Relaxed structures: In0.5625Ga0.4375As/In0.375Al0.625As0.75P0.25 on InP(001)

Each layer is strained to the substrate's lattice, and an alloy is one quasirandom cell.

A superlattice of the two layers (Al13As43Ga11In24P5), relaxed in r2SCAN:
96
Lattice="8.3226 0 0 0 8.3226 0 0 0 34.6412" pbc="T T T"
Ga 4.152 4.159 0.848
In 4.168 0.007 0.856
In 8.31 0.007 0.875
In 0.005 4.151 0.853
As 6.146 4.137 2.309
As 2.175 4.234 2.289
As 2.083 8.232 2.423
As 6.233 0.022 2.469
Ga 6.219 6.186 3.722
In 2.096 2.121 3.822
Ga 6.216 2.138 3.778
Ga 2.096 6.183 3.756
As 4.169 6.148 5.114
As 8.309 6.136 5.084
As 8.199 2.183 5.221
As 4.278 2.176 5.259
Ga 4.2 4.207 6.621
Ga 8.28 4.204 6.607
In 4.202 8.279 6.632
In 8.273 8.28 6.625
As 2.078 4.173 7.915
As 6.242 4.272 8.039
As 2.085 0.01 8.117
As 6.228 8.219 8.243
In 6.226 2.14 9.594
In 2.106 2.153 9.59
In 2.103 6.19 9.584
Ga 6.231 6.187 9.585
As 8.217 6.225 10.99
As 0.003 2.083 11.12
As 4.277 6.138 11.074
As 4.169 2.193 11.206
Ga 4.216 4.211 12.597
In 8.278 4.2 12.607
In 4.206 8.283 12.603
In 8.275 8.27 12.613
As 2.183 4.285 13.966
As 6.149 4.177 14.131
As 2.083 8.198 14.116
As 6.236 8.316 14.258
In 2.1 2.133 15.447
Ga 6.218 2.126 15.531
Ga 2.106 6.182 15.502
Ga 6.22 6.203 15.569
As 8.247 2.196 16.909
As 0.03 6.128 16.877
As 4.131 6.149 16.924
As 4.233 2.176 16.955
In 0.048 0 18.34
In 4.111 0.001 18.391
Al 0 4.162 18.361
Al 4.159 4.161 18.373
As 2.079 4.064 19.737
As 6.242 4.182 19.705
As 6.253 8.302 19.839
P 2.068 0.091 19.89
Al 2.08 2.06 21.216
In 6.238 2.105 21.311
In 2.082 6.247 21.25
In 6.238 6.215 21.352
As 0.134 2.075 22.721
As 4.023 2.074 22.74
As 0.03 6.249 22.862
As 4.128 6.249 22.883
Al 0.078 0.037 24.14
Al 0.046 4.126 24.086
Al 4.11 4.125 24.12
Al 4.077 0.037 24.174
As 6.257 0.108 25.407
As 6.258 4.048 25.36
P 2.058 0.004 25.525
As 2.06 4.16 25.488
Al 2.028 2.063 26.801
Al 6.301 2.098 26.838
In 6.289 6.222 26.845
Al 2.028 6.262 26.814
P 0.023 2.155 28.12
As 4.148 2.164 28.085
P 0.13 6.172 28.238
As 4.036 6.167 28.215
Al 0.061 4.127 29.495
In 0.085 0.041 29.607
In 4.088 0.049 29.623
Al 4.115 4.122 29.561
As 6.261 4.138 30.79
As 6.242 0.008 31.047
As 2.072 4.034 30.964
P 2.094 0.113 31.184
Al 2.095 2.085 32.502
In 6.231 2.15 32.507
In 2.099 6.22 32.468
In 6.231 6.159 32.45
As 0.104 2.082 33.927
As 4.063 2.187 34.004
As 8.312 6.238 33.977
As 4.178 6.136 34.052
